Relaxed surfaces of Lu3Al5O12 (Ia-3d)

Miller indices refer to the conventional cell with roughly a = 11.9 Å. A slab's termination, or an adsorbate's site, needn't be the most stable one. Unless it was free, the lattice is the bulk crystal's, which may come from another functional.

A (100) slab with Al2Lu4 beyond the crystal's formula (Al82Lu52O192, net moment 6 μB), relaxed in r2SCAN:
326
Lattice="16.8257 0 0 0 16.8257 0 0 0 27.1376" pbc="T T F"
Al 2.103 2.103 7.401
Al 2.103 10.516 7.374
Al 10.516 10.516 7.382
Lu 14.741 6.334 7.64
Lu 6.291 14.698 7.64
Lu 6.334 6.299 7.688
Lu 14.698 14.733 7.688
O 7.605 4.569 7.964
O 16.46 4.998 7.994
O 12.995 7.64 8.001
O 5.005 8.033 7.987
O 16.027 12.999 7.987
O 8.037 13.393 8.001
O 4.572 16.034 7.994
O 13.427 16.463 7.964
O 7.399 1.456 8.598
O 13.633 2.75 8.598
O 2.735 5.221 8.603
O 9.9 7.377 8.598
O 15.82 9.907 8.598
O 5.212 11.125 8.598
O 11.133 13.655 8.598
O 1.472 15.811 8.603
O 0.823 1.694 8.714
O 3.383 2.513 8.714
O 1.708 9.218 8.7
O 9.236 10.086 8.697
O 11.796 10.946 8.697
O 2.499 11.814 8.7
O 10.127 0.605 8.818
O 10.905 3.602 8.818
Al 13.701 1.036 9.008
Al 7.331 3.17 9.008
Al 1.021 5.286 9.037
Al 5.297 9.421 9.034
Al 15.735 11.611 9.034
Al 3.186 15.746 9.037
Lu 9.489 5.216 9.15
Al 11.606 7.36 9.057
Al 9.426 13.672 9.057
Lu 11.543 15.816 9.15
Lu 5.319 0.961 9.181
Lu 15.713 3.245 9.181
Lu 3.217 7.325 9.169
Al 0.049 8.54 9.25
Lu 13.725 9.399 9.175
Lu 7.307 11.634 9.175
Al 4.157 12.493 9.25
Lu 0.989 13.707 9.169
Al 0.132 0.067 9.275
Al 8.465 0.087 9.285
Al 4.074 4.139 9.275
Al 12.567 4.119 9.285
Al 8.559 8.45 9.267
Al 12.473 12.582 9.267
O 14.204 5.088 9.427
O 5.086 5.748 9.396
O 7.515 6.879 9.388
O 15.26 7.567 9.438
O 5.772 13.465 9.438
O 13.517 14.153 9.388
O 15.946 15.284 9.396
O 6.828 15.944 9.427
O 15.377 1.03 9.644
O 5.655 3.176 9.644
O 1.023 6.96 9.668
O 6.968 9.432 9.664
O 14.064 11.6 9.664
O 3.184 14.072 9.668
O 11.665 5.759 9.79
O 9.368 15.274 9.79
O 3.501 0.158 10.301
O 12.497 0.696 10.277
Lu 10.516 2.103 10.326
O 8.535 3.51 10.277
O 0.705 4.049 10.301
O 11.926 8.617 10.3
O 4.055 9.099 10.291
O 0.151 11.933 10.291
O 9.106 12.415 10.3
Lu 2.103 10.516 10.527
Lu 10.516 10.516 10.537
Lu 2.103 2.103 10.561
Al 6.317 6.301 10.574
Al 14.725 6.324 10.585
Al 6.307 14.708 10.585
Al 14.715 14.731 10.574
O 0.713 0.232 10.981
O 8.606 0.715 10.98
O 12.426 3.491 10.98
O 3.494 3.975 10.981
O 9.134 8.636 10.974
O 0.236 9.14 10.961
O 3.97 11.892 10.961
O 11.898 12.396 10.974
O 9.38 5.73 11.432
O 3.233 6.881 11.437
O 14.147 9.412 11.45
O 6.885 11.62 11.45
O 0.973 14.151 11.437
O 11.652 15.303 11.432
O 5.718 0.982 11.456
O 15.314 3.224 11.456
O 6.703 5.017 11.706
O 16.018 5.912 11.708
O 13.463 6.745 11.73
O 5.91 7.586 11.705
O 15.122 13.446 11.705
O 7.569 14.287 11.73
O 5.014 15.12 11.708
O 14.329 16.015 11.706
Al 12.628 0.031 12.041
Al 8.405 4.176 12.041
Al 7.351 1.046 12.131
Lu 15.783 1.076 12.113
Lu 5.249 3.131 12.113
Al 13.681 3.16 12.131
Al 0.028 4.224 12.073
Lu 11.544 5.235 12.073
Al 3.16 5.257 12.132
Al 9.466 7.348 12.119
Lu 1.064 7.363 12.101
Al 4.223 8.424 12.062
Al 12.603 8.404 12.071
Lu 7.371 9.476 12.1
Al 15.78 9.475 12.113
Al 5.252 11.557 12.113
Lu 13.661 11.556 12.1
Al 8.429 12.628 12.071
Al 16.809 12.608 12.062
Lu 3.142 13.669 12.101
Al 11.566 13.684 12.119
Al 1.047 15.775 12.132
Lu 9.488 15.797 12.073
Al 4.179 16.808 12.073
O 10.947 0.804 12.403
O 10.085 3.402 12.403
O 2.536 9.231 12.425
O 11.804 10.096 12.446
O 9.229 10.936 12.446
O 1.67 11.801 12.425
O 3.378 1.67 12.46
O 0.828 2.536 12.46
O 13.65 1.511 12.727
O 7.382 2.696 12.727
O 1.514 5.237 12.721
O 11.111 7.391 12.722
O 5.232 9.912 12.719
O 15.801 11.12 12.719
O 9.921 13.641 12.722
O 2.692 15.795 12.721
O 13.318 4.42 13.3
O 4.415 4.899 13.304
O 8.213 7.714 13.298
O 16.14 8.224 13.285
O 4.892 12.808 13.285
O 12.819 13.318 13.298
O 16.618 16.133 13.304
O 7.714 16.613 13.3
Al 10.516 2.103 13.51
Al 2.103 2.103 13.627
Lu 6.31 6.295 13.569
Lu 14.723 6.309 13.569
Al 2.103 10.516 13.559
Al 10.516 10.516 13.578
Lu 6.31 14.723 13.569
Lu 14.723 14.737 13.569
O 16.127 4.42 13.837
O 8.205 4.899 13.833
O 4.406 7.714 13.84
O 16.626 13.318 13.84
O 12.827 16.133 13.833
O 4.905 16.613 13.837
O 13.305 8.224 13.853
O 7.727 12.808 13.853
O 15.795 1.511 14.411
O 5.237 2.696 14.411
O 11.105 5.237 14.417
O 1.509 7.391 14.416
O 7.388 9.912 14.419
O 13.644 11.12 14.419
O 2.698 13.641 14.416
O 9.927 15.795 14.417
O 1.672 0.804 14.734
O 9.241 1.67 14.677
O 11.791 2.536 14.677
O 2.534 3.402 14.734
O 10.083 9.231 14.713
O 0.816 10.096 14.692
O 3.391 10.936 14.692
O 10.949 11.801 14.713
Al 5.268 1.046 15.007
Lu 13.662 1.076 15.025
Lu 7.37 3.131 15.025
Al 15.764 3.16 15.007
Al 9.46 5.257 15.005
Al 3.153 7.348 15.019
Lu 11.555 7.363 15.037
Lu 5.248 9.476 15.038
Al 13.665 9.475 15.025
Al 7.367 11.557 15.025
Lu 15.784 11.556 15.038
Al 1.053 13.684 15.019
Lu 9.477 13.669 15.037
Al 11.573 15.775 15.005
Al 16.818 0.031 15.097
Al 4.215 4.176 15.097
Al 12.592 4.224 15.064
Lu 1.076 5.235 15.065
Al 0.016 8.404 15.066
Al 8.396 8.424 15.075
Al 4.19 12.628 15.066
Al 12.636 12.608 15.075
Lu 3.131 15.797 15.065
Al 8.44 16.808 15.064
O 5.916 5.017 15.432
O 13.427 5.912 15.429
O 15.982 6.745 15.408
O 6.709 7.586 15.433
O 14.323 13.446 15.433
O 5.051 14.287 15.408
O 7.605 15.12 15.429
O 15.116 16.015 15.432
O 6.901 0.982 15.682
O 14.131 3.224 15.682
O 3.239 5.73 15.705
O 9.386 6.881 15.7
O 15.298 9.412 15.688
O 5.734 11.62 15.688
O 11.646 14.151 15.7
O 0.968 15.303 15.705
O 11.907 0.232 16.157
O 4.013 0.715 16.158
O 0.193 3.491 16.158
O 9.126 3.975 16.157
O 3.486 8.636 16.164
O 12.383 9.14 16.177
O 8.649 11.892 16.177
O 0.721 12.396 16.164
Lu 10.516 2.103 16.577
Al 6.303 6.301 16.564
Al 14.72 6.324 16.552
Lu 2.103 10.516 16.6
Lu 10.516 10.516 16.611
Al 6.312 14.708 16.552
Al 14.73 14.731 16.564
O 9.118 0.158 16.837
Lu 2.103 2.103 16.812
O 11.914 4.049 16.837
O 0.693 8.617 16.838
O 8.564 9.099 16.847
O 12.468 11.933 16.847
O 3.513 12.415 16.838
O 0.122 0.696 16.86
O 4.084 3.51 16.86
O 0.955 5.759 17.347
O 3.252 15.274 17.347
O 14.068 1.03 17.493
O 6.964 3.176 17.493
O 11.597 6.96 17.47
O 5.651 9.432 17.474
O 15.381 11.6 17.474
O 9.435 14.072 17.47
O 15.241 5.088 17.711
O 7.533 5.748 17.741
O 5.104 6.879 17.749
O 14.185 7.567 17.7
O 6.847 13.465 17.7
O 15.928 14.153 17.749
O 13.499 15.284 17.741
O 5.791 15.944 17.711
Al 4.154 0.087 17.852
Al 12.487 0.067 17.862
Al 0.052 4.119 17.852
Al 8.545 4.139 17.862
Al 4.06 8.45 17.871
Al 12.57 8.54 17.888
Al 8.462 12.493 17.888
Al 0.146 12.582 17.871
Lu 7.3 0.961 17.956
Lu 13.732 3.245 17.956
Lu 3.13 5.216 17.988
Lu 9.402 7.325 17.969
Lu 15.72 9.399 17.963
Lu 5.312 11.634 17.963
Lu 11.63 13.707 17.969
Lu 1.076 15.816 17.988
Al 15.744 1.036 18.129
Al 5.288 3.17 18.129
Al 11.598 5.286 18.1
Al 1.013 7.36 18.081
Al 7.322 9.421 18.103
Al 13.71 11.611 18.103
Al 3.194 13.672 18.081
Al 9.434 15.746 18.1
O 2.492 0.605 18.319
O 1.714 3.602 18.319
O 11.796 1.694 18.423
O 9.236 2.513 18.423
O 10.912 9.218 18.438
O 3.383 10.086 18.44
O 0.823 10.946 18.44
O 10.12 11.814 18.438
O 5.22 1.456 18.54
O 15.812 2.75 18.54
O 9.884 5.221 18.535
O 2.72 7.377 18.539
O 13.625 9.907 18.539
O 7.407 11.125 18.539
O 1.487 13.655 18.539
O 11.148 15.811 18.535
O 12.985 4.998 19.144
O 16.45 7.64 19.136
O 4.582 13.393 19.136
O 8.047 16.034 19.144
O 5.014 4.569 19.174
O 7.614 8.033 19.151
O 13.418 12.999 19.151
O 16.018 16.463 19.174
Lu 6.285 6.299 19.45
Lu 14.704 6.334 19.497
Lu 6.329 14.698 19.497
Lu 14.747 14.733 19.45
Al 10.516 2.103 19.737
Al 2.103 10.516 19.755
Al 10.516 10.516 19.763

A (100) slab with Al2Lu2 beyond the crystal's formula (Al82Lu50O192), relaxed in r2SCAN:
324
Lattice="16.8257 0 0 0 16.8257 0 0 0 27.1376" pbc="T T F"
Al 6.316 6.277 7.391
Al 14.191 5.86 7.51
Al 6.844 15.157 7.551
Lu 2.103 2.089 7.728
Lu 2.128 10.518 7.653
O 12.775 4.672 7.773
Lu 10.525 10.524 7.773
O 8.252 16.353 7.818
O 12.256 11.816 7.933
O 0.386 0.816 7.95
O 3.828 3.414 7.975
O 0.821 8.784 7.974
O 8.786 9.184 7.966
O 3.421 12.253 7.997
O 14.122 1.022 8.529
O 6.892 3.205 8.527
O 1.046 5.663 8.596
O 11.478 7.059 8.601
O 14.113 7.361 8.648
O 5.684 9.395 8.586
O 15.382 11.631 8.577
O 9.551 13.982 8.621
O 3.158 15.36 8.609
O 7.608 5.881 8.721
O 5.008 6.682 8.71
O 6.911 13.657 8.68
O 15.192 4.975 8.767
O 16.217 14.356 8.811
O 13.226 15.182 8.83
O 5.831 16.054 8.781
Al 15.802 1.081 8.993
Al 5.221 3.123 9.027
Al 11.657 5.341 8.95
Al 1.072 7.378 9.012
Al 7.395 9.506 9.012
Al 13.661 11.528 8.975
Al 9.345 15.682 9.027
Lu 9.395 7.311 9.115
Al 3.17 13.655 9.054
Lu 11.669 13.758 9.114
Al 12.678 0.071 9.239
Lu 7.39 1.081 9.179
Lu 13.625 3.107 9.154
Al 8.333 4.116 9.214
Lu 3.139 5.209 9.171
Lu 15.912 9.569 9.163
Lu 5.155 11.485 9.18
Lu 1.011 15.749 9.155
Al 16.787 4.331 9.292
O 9.942 5.066 9.349
Al 4.341 8.337 9.261
Al 12.662 8.272 9.266
Al 16.731 12.707 9.285
Al 8.382 12.763 9.289
Al 4.232 16.69 9.306
O 2.679 0.912 9.389
O 1.556 3.319 9.396
O 11.129 9.361 9.406
O 3.355 9.972 9.415
O 0.886 11.045 9.402
O 9.895 11.654 9.402
O 11.894 1.75 9.463
O 9.112 2.465 9.478
O 13.706 9.813 9.535
O 7.343 11.211 9.562
O 10.992 16.014 9.556
O 5.214 1.478 9.7
O 15.828 2.733 9.679
O 2.747 7.399 9.66
O 1.558 13.576 9.78
O 4.906 4.363 10.292
O 12.723 4.928 10.337
O 16.644 7.719 10.261
O 7.713 8.273 10.279
O 13.313 12.723 10.251
O 4.436 13.305 10.289
Lu 14.71 14.784 10.321
O 16.136 16.706 10.271
O 8.24 16.108 10.378
Al 10.508 2.099 10.462
Lu 6.323 6.261 10.535
Lu 14.723 6.299 10.526
Al 2.105 2.099 10.591
Al 2.115 10.513 10.581
Al 10.52 10.517 10.601
Lu 6.308 14.737 10.582
O 7.746 4.423 10.941
O 16.62 4.924 10.986
O 12.837 7.726 10.983
O 4.929 8.174 10.968
O 16.114 12.818 10.974
O 8.194 13.303 11.005
O 4.42 16.113 11.003
O 13.303 16.658 10.953
O 2.685 5.186 11.433
O 9.928 7.366 11.386
O 15.842 9.935 11.439
O 5.205 11.083 11.448
O 11.096 13.64 11.395
O 1.528 15.863 11.43
O 7.391 1.495 11.501
O 13.635 2.726 11.483
O 10.124 0.838 11.709
O 0.821 1.711 11.709
O 3.385 2.509 11.712
O 10.879 3.403 11.688
O 1.693 9.222 11.698
O 9.235 10.096 11.717
O 11.809 10.919 11.713
O 2.54 11.77 11.718
Al 16.8 0.015 12.039
Al 12.589 4.214 12.049
Al 8.397 8.409 12.048
Al 12.644 12.635 12.017
Lu 5.288 1.032 12.134
Al 13.66 1.081 12.109
Al 7.374 3.142 12.106
Lu 15.749 3.166 12.101
Al 4.229 4.182 12.066
Lu 9.478 5.219 12.135
Al 1.065 5.25 12.135
Lu 3.166 7.342 12.101
Al 11.549 7.35 12.113
Al 0.012 8.391 12.054
Lu 13.694 9.443 12.124
Al 5.266 9.454 12.123
Al 15.773 11.566 12.121
Al 4.197 12.639 12.08
Lu 1.023 13.706 12.08
Al 9.486 13.686 12.136
Al 3.138 15.778 12.143
Lu 11.558 15.813 12.065
Al 8.436 16.817 12.091
Lu 7.333 11.603 12.157
O 14.293 5.046 12.429
O 5.017 5.88 12.435
O 7.579 6.739 12.419
O 15.157 7.603 12.436
O 13.441 14.295 12.365
O 16.034 15.155 12.395
O 5.883 13.429 12.487
O 6.725 15.994 12.49
O 15.317 1.032 12.709
O 5.722 3.2 12.713
O 1.029 6.903 12.717
O 6.912 9.432 12.73
O 14.122 11.585 12.716
O 3.176 14.122 12.712
O 11.594 5.719 12.754
O 9.438 15.321 12.756
O 3.502 0.205 13.317
O 12.413 0.711 13.29
O 8.606 3.518 13.304
O 0.702 4.006 13.309
O 11.909 8.593 13.306
O 4.007 9.096 13.295
O 0.207 11.912 13.293
O 9.121 12.429 13.32
Al 14.725 14.722 13.49
Lu 2.103 2.091 13.569
Lu 10.516 2.09 13.569
Al 6.306 6.311 13.569
Al 14.726 6.311 13.568
Lu 2.103 10.526 13.569
Lu 10.516 10.529 13.569
Al 6.308 14.722 13.648
O 0.705 0.205 13.82
O 8.619 0.711 13.848
O 12.426 3.518 13.833
O 3.505 4.006 13.828
O 9.123 8.593 13.831
O 0.199 9.096 13.843
O 3.999 11.912 13.845
O 11.911 12.429 13.818
O 5.715 1.032 14.429
O 15.31 3.2 14.424
O 9.439 5.719 14.384
O 3.177 6.903 14.421
O 14.12 9.432 14.408
O 6.91 11.585 14.421
O 1.03 14.122 14.426
O 11.595 15.321 14.381
O 14.307 15.994 14.648
O 6.739 5.046 14.709
O 16.015 5.88 14.702
O 13.453 6.739 14.719
O 5.875 7.603 14.701
O 15.149 13.429 14.65
O 4.998 15.155 14.742
O 7.592 14.295 14.772
Lu 15.744 1.032 15.004
Al 7.372 1.081 15.028
Al 13.658 3.142 15.031
Lu 5.283 3.166 15.037
Lu 11.555 5.219 15.003
Al 3.141 5.25 15.003
Lu 1.04 7.342 15.036
Al 9.483 7.35 15.025
Lu 7.338 9.443 15.014
Al 15.766 9.454 15.015
Al 5.259 11.566 15.017
Lu 13.699 11.603 14.98
Al 11.546 13.686 15.002
Al 1.069 15.778 14.994
Al 12.596 16.817 15.047
Al 4.232 0.015 15.099
Al 8.443 4.214 15.088
Al 16.803 4.182 15.071
Al 4.194 8.391 15.083
Al 12.635 8.409 15.09
Al 0.01 12.639 15.058
Al 8.388 12.635 15.121
Lu 3.183 13.706 15.058
Lu 9.474 15.813 15.073
O 10.908 0.838 15.429
O 3.385 1.711 15.428
O 0.822 2.509 15.425
O 10.153 3.403 15.449
O 2.514 9.222 15.44
O 11.797 10.096 15.421
O 9.223 10.919 15.424
O 1.666 11.77 15.42
O 13.641 1.495 15.637
O 7.397 2.726 15.654
O 1.522 5.186 15.704
O 5.19 9.935 15.699
O 15.827 11.083 15.689
O 9.936 13.64 15.743
O 2.678 15.863 15.708
O 11.104 7.366 15.751
O 12.838 13.303 16.132
O 16.613 16.113 16.135
O 13.287 4.423 16.197
O 4.412 4.924 16.152
O 8.196 7.726 16.155
O 16.103 8.174 16.169
O 4.918 12.818 16.163
O 7.73 16.658 16.185
Al 2.101 2.099 16.547
Al 10.512 10.517 16.536
Lu 6.309 6.299 16.611
Lu 14.709 6.261 16.603
Al 2.092 10.513 16.557
Lu 14.724 14.737 16.556
Al 10.525 2.099 16.675
O 16.126 4.363 16.846
O 8.309 4.928 16.801
O 16.597 13.305 16.849
Lu 6.322 14.784 16.817
O 12.792 16.108 16.759
O 4.388 7.719 16.876
O 13.319 8.273 16.858
O 7.719 12.723 16.887
O 4.896 16.706 16.867
O 15.819 1.478 17.438
O 2.649 13.576 17.358
O 5.205 2.733 17.458
O 1.459 7.399 17.477
O 7.326 9.813 17.602
O 13.689 11.211 17.575
O 10.04 16.014 17.582
O 1.528 0.912 17.749
O 9.138 1.75 17.674
O 11.92 2.465 17.66
O 2.651 3.319 17.742
O 9.903 9.361 17.732
O 0.852 9.972 17.723
O 3.321 11.045 17.735
O 11.137 11.654 17.735
Al 4.245 4.331 17.845
O 11.09 5.066 17.789
Al 12.65 12.763 17.848
Al 16.8 16.69 17.831
Al 8.354 0.071 17.899
Al 12.699 4.116 17.924
Al 8.37 8.272 17.871
Al 16.691 8.337 17.876
Al 4.301 12.707 17.853
Lu 13.642 1.081 17.959
Lu 7.408 3.107 17.984
Lu 1.068 5.209 17.967
Lu 11.637 7.311 18.023
Lu 5.12 9.569 17.975
Lu 15.877 11.485 17.957
Lu 9.363 13.758 18.023
Lu 3.195 15.749 17.982
Al 5.23 1.081 18.144
Al 15.811 3.123 18.111
Al 3.134 7.378 18.125
Al 13.637 9.506 18.126
Al 1.036 13.655 18.083
Al 11.687 15.682 18.11
Al 9.376 5.341 18.187
Al 7.371 11.528 18.162
O 4.815 14.356 18.327
O 7.806 15.182 18.308
O 5.84 4.975 18.371
O 13.424 5.881 18.416
O 16.024 6.682 18.427
O 15.201 16.054 18.356
O 3.16 5.663 18.541
O 9.554 7.059 18.536
O 6.919 7.361 18.49
O 14.121 13.657 18.458
O 11.481 13.982 18.516
O 1.048 15.36 18.529
O 6.91 1.022 18.609
O 14.141 3.205 18.61
O 15.348 9.395 18.552
O 5.65 11.631 18.561
O 0.785 12.253 19.14
O 3.821 0.816 19.187
O 0.378 3.414 19.162
O 3.386 8.784 19.164
O 12.246 9.184 19.172
O 8.777 11.816 19.205
O 12.78 16.353 19.319
Lu 2.104 2.089 19.41
O 8.257 4.672 19.365
Lu 10.508 10.524 19.365
Lu 2.079 10.518 19.485
Al 6.841 5.86 19.628
Al 14.188 15.157 19.586
Al 14.716 6.277 19.747

A (100) slab with Al2Lu2 beyond the crystal's formula (Al82Lu50O192, net moment 8 μB), relaxed in r2SCAN:
324
Lattice="16.8257 0 0 0 16.8257 0 0 0 27.1376" pbc="T T F"
Al 6.316 6.296 7.391
Lu 2.096 2.086 7.631
Al 14.149 5.823 7.563
Lu 2.134 10.51 7.616
Al 6.879 15.197 7.596
O 12.753 4.662 7.771
Lu 10.526 10.526 7.795
O 8.271 16.366 7.816
O 12.258 11.813 7.917
O 0.389 0.785 7.968
O 3.823 3.434 7.994
O 0.805 8.789 7.978
O 8.79 9.192 7.952
O 3.437 12.244 8.001
O 14.127 1.018 8.538
O 6.884 3.207 8.538
O 1.027 5.684 8.593
O 11.468 7.059 8.591
O 14.082 7.311 8.631
O 5.684 9.383 8.584
O 15.386 11.649 8.574
O 9.559 13.983 8.607
O 3.173 15.339 8.609
O 15.204 4.942 8.724
O 7.608 5.881 8.729
O 5.01 6.684 8.702
O 6.94 13.709 8.663
O 5.817 16.091 8.739
O 16.235 14.366 8.812
O 13.232 15.179 8.834
Al 15.816 1.073 8.998
Al 5.206 3.129 9.034
Al 11.647 5.34 8.962
Al 1.071 7.387 9.019
Al 7.394 9.514 8.996
Al 13.666 11.523 8.96
Al 9.353 15.684 9.034
Lu 9.378 7.306 9.115
Al 3.174 13.644 9.061
Lu 11.681 13.76 9.119
Al 12.685 0.066 9.244
Lu 7.382 1.101 9.193
Lu 13.63 3.086 9.17
Al 8.325 4.119 9.22
Lu 3.101 5.174 9.171
Lu 15.947 9.609 9.179
Lu 5.121 11.444 9.197
Lu 1.042 15.778 9.15
Al 16.815 4.302 9.266
Al 4.331 8.328 9.255
Al 12.664 8.263 9.267
Al 16.747 12.717 9.281
Al 8.38 12.776 9.288
Al 4.203 16.718 9.282
O 2.647 0.891 9.426
O 1.585 3.349 9.447
O 9.938 5.069 9.36
O 11.138 9.366 9.407
O 3.36 9.971 9.437
O 0.885 11.044 9.419
O 9.893 11.655 9.405
O 11.891 1.744 9.458
O 9.114 2.47 9.473
O 13.72 9.793 9.475
O 7.334 11.233 9.504
O 10.997 16.008 9.562
O 5.214 1.489 9.725
O 15.826 2.723 9.7
O 2.742 7.399 9.669
O 1.568 13.566 9.79
O 13.303 12.701 10.247
O 4.908 4.373 10.305
O 12.729 4.928 10.331
O 16.629 7.727 10.261
O 7.723 8.294 10.272
O 4.451 13.297 10.289
Lu 14.739 14.794 10.317
O 16.13 16.7 10.285
O 8.234 16.107 10.371
Al 10.507 2.099 10.462
Lu 6.299 6.249 10.532
Lu 14.749 6.289 10.531
Al 2.106 2.099 10.587
Al 2.115 10.513 10.583
Al 10.521 10.519 10.607
Lu 6.285 14.749 10.584
O 7.746 4.42 10.947
O 16.607 4.931 10.966
O 12.843 7.731 10.98
O 4.933 8.167 10.964
O 16.11 12.825 10.97
O 8.189 13.301 11.002
O 4.429 16.108 10.983
O 13.3 16.66 10.958
O 9.932 7.371 11.38
O 15.832 9.94 11.446
O 11.093 13.634 11.391
O 1.527 15.854 11.442
O 7.393 1.496 11.501
O 13.634 2.724 11.483
O 2.686 5.194 11.451
O 5.216 11.077 11.455
O 10.123 0.838 11.705
O 0.821 1.706 11.72
O 3.386 2.512 11.725
O 10.88 3.404 11.684
O 1.683 9.225 11.701
O 9.232 10.103 11.716
O 11.812 10.911 11.716
O 2.55 11.766 11.722
Al 16.803 0.013 12.046
Al 12.592 4.215 12.048
Al 8.398 8.409 12.042
Al 12.644 12.634 12.013
Lu 5.271 1.047 12.121
Al 13.663 1.08 12.116
Al 7.372 3.142 12.114
Lu 15.767 3.15 12.088
Al 4.225 4.185 12.075
Lu 9.474 5.221 12.135
Al 1.056 5.252 12.122
Lu 3.163 7.337 12.096
Al 11.552 7.351 12.11
Al 0.011 8.392 12.06
Al 5.268 9.444 12.12
Lu 13.7 9.438 12.14
Al 15.771 11.575 12.118
Al 4.198 12.639 12.085
Lu 1.027 13.71 12.076
Al 9.484 13.685 12.134
Al 3.145 15.776 12.13
Lu 11.562 15.81 12.068
Al 8.433 16.816 12.089
Lu 7.328 11.608 12.169
O 14.29 5.053 12.421
O 5.018 5.883 12.443
O 7.581 6.74 12.412
O 15.151 7.603 12.436
O 13.437 14.292 12.363
O 16.032 15.151 12.4
O 5.888 13.428 12.486
O 6.727 15.989 12.483
O 15.316 1.029 12.717
O 5.724 3.203 12.721
O 11.593 5.721 12.749
O 1.023 6.905 12.711
O 6.915 9.43 12.73
O 14.12 11.586 12.718
O 3.182 14.12 12.706
O 9.438 15.32 12.751
O 3.507 0.2 13.306
O 12.411 0.709 13.293
O 8.608 3.519 13.307
O 0.696 4.008 13.296
O 11.908 8.591 13.309
O 4.01 9.094 13.292
O 0.204 11.914 13.289
O 9.122 12.43 13.32
Al 14.721 14.724 13.489
Lu 2.103 2.089 13.569
Lu 10.516 2.09 13.569
Al 6.31 6.31 13.568
Al 14.722 6.31 13.57
Lu 2.103 10.525 13.569
Lu 10.516 10.529 13.569
Al 6.311 14.724 13.648
O 0.699 0.2 13.832
O 8.621 0.709 13.845
O 12.424 3.519 13.83
O 3.511 4.008 13.842
O 9.124 8.591 13.829
O 0.196 9.094 13.846
O 4.002 11.914 13.848
O 11.91 12.43 13.817
O 5.716 1.029 14.421
O 15.308 3.203 14.417
O 9.439 5.721 14.388
O 3.184 6.905 14.427
O 14.117 9.43 14.408
O 6.912 11.586 14.419
O 1.024 14.12 14.431
O 11.594 15.32 14.386
O 6.742 5.053 14.716
O 16.015 5.883 14.694
O 13.451 6.74 14.725
O 5.881 7.603 14.702
O 15.144 13.428 14.651
O 5 15.151 14.738
O 14.305 15.989 14.655
O 7.595 14.292 14.774
Lu 15.761 1.047 15.017
Al 7.369 1.08 15.022
Al 13.66 3.142 15.024
Lu 5.265 3.15 15.05
Lu 11.558 5.221 15.002
Al 3.15 5.252 15.015
Lu 1.044 7.337 15.042
Al 9.48 7.351 15.027
Lu 7.333 9.438 14.997
Al 15.764 9.444 15.018
Al 5.261 11.575 15.02
Lu 13.704 11.608 14.969
Al 11.549 13.685 15.003
Al 1.062 15.776 15.007
Al 12.599 16.816 15.049
Al 4.229 0.013 15.092
Al 8.44 4.215 15.089
Al 16.807 4.185 15.062
Al 4.195 8.392 15.077
Al 12.634 8.409 15.096
Al 0.009 12.639 15.052
Al 8.388 12.634 15.124
Lu 3.18 13.71 15.061
Lu 9.47 15.81 15.07
O 10.909 0.838 15.432
O 3.386 1.706 15.418
O 0.82 2.512 15.413
O 2.523 9.225 15.437
O 11.8 10.103 15.421
O 9.22 10.911 15.421
O 1.656 11.766 15.415
O 10.152 3.404 15.453
O 13.639 1.496 15.637
O 7.398 2.724 15.655
O 1.521 5.194 15.687
O 5.2 9.94 15.692
O 15.816 11.077 15.683
O 9.94 13.634 15.746
O 2.68 15.854 15.696
O 11.1 7.371 15.757
O 12.843 13.301 16.135
O 13.286 4.42 16.191
O 4.425 4.931 16.172
O 8.189 7.731 16.157
O 16.099 8.167 16.174
O 4.923 12.825 16.168
O 16.603 16.108 16.154
O 7.732 16.66 16.18
Al 10.511 10.519 16.53
Al 2.1 2.099 16.55
Lu 14.734 6.249 16.605
Lu 6.283 6.289 16.606
Al 2.091 10.513 16.554
Lu 14.747 14.749 16.553
Al 10.525 2.099 16.676
O 16.124 4.373 16.833
O 8.303 4.928 16.807
O 16.581 13.297 16.848
Lu 6.293 14.794 16.82
O 12.798 16.107 16.766
O 4.403 7.727 16.876
O 13.309 8.294 16.865
O 7.729 12.701 16.891
O 4.902 16.7 16.853
O 2.639 13.566 17.347
O 15.819 1.489 17.413
O 5.206 2.723 17.438
O 1.464 7.399 17.469
O 13.698 11.233 17.634
O 10.036 16.008 17.575
O 1.559 0.891 17.712
O 9.141 1.744 17.679
O 11.918 2.47 17.665
O 2.621 3.349 17.691
O 9.894 9.366 17.731
O 7.312 9.793 17.663
O 0.847 9.971 17.701
O 3.322 11.044 17.718
O 11.139 11.655 17.733
O 11.094 5.069 17.777
Al 12.653 12.776 17.849
Al 8.347 0.066 17.893
Lu 13.65 1.101 17.945
Al 12.707 4.119 17.917
Al 4.217 4.302 17.872
Al 8.368 8.263 17.871
Al 16.701 8.328 17.883
Lu 15.911 11.444 17.941
Al 4.285 12.717 17.856
Al 0.004 16.718 17.856
Lu 7.402 3.086 17.967
Lu 1.105 5.174 17.967
Lu 11.654 7.306 18.023
Lu 5.085 9.609 17.959
Lu 9.351 13.76 18.019
Lu 3.165 15.778 17.987
Al 5.216 1.073 18.14
Al 15.826 3.129 18.103
Al 3.136 7.387 18.118
Al 13.639 9.514 18.141
Al 1.032 13.644 18.077
Al 11.68 15.684 18.103
Al 9.385 5.34 18.176
Al 7.366 11.523 18.177
O 4.797 14.366 18.325
O 7.8 15.179 18.304
O 5.828 4.942 18.413
O 13.424 5.881 18.408
O 16.023 6.684 18.435
O 15.215 16.091 18.399
O 3.179 5.684 18.545
O 9.564 7.059 18.547
O 6.95 7.311 18.507
O 14.092 13.709 18.475
O 11.473 13.983 18.53
O 1.033 15.339 18.529
O 6.905 1.018 18.6
O 14.148 3.207 18.6
O 15.348 9.383 18.554
O 5.647 11.649 18.564
O 0.384 3.434 19.144
O 0.769 12.244 19.137
O 3.817 0.785 19.169
O 3.401 8.789 19.159
O 12.243 9.192 19.185
O 8.774 11.813 19.221
Lu 10.506 10.526 19.343
O 12.761 16.366 19.321
O 8.28 4.662 19.366
Lu 2.111 2.086 19.507
Lu 2.072 10.51 19.522
Al 14.153 15.197 19.542
Al 6.884 5.823 19.574
Al 14.717 6.296 19.746
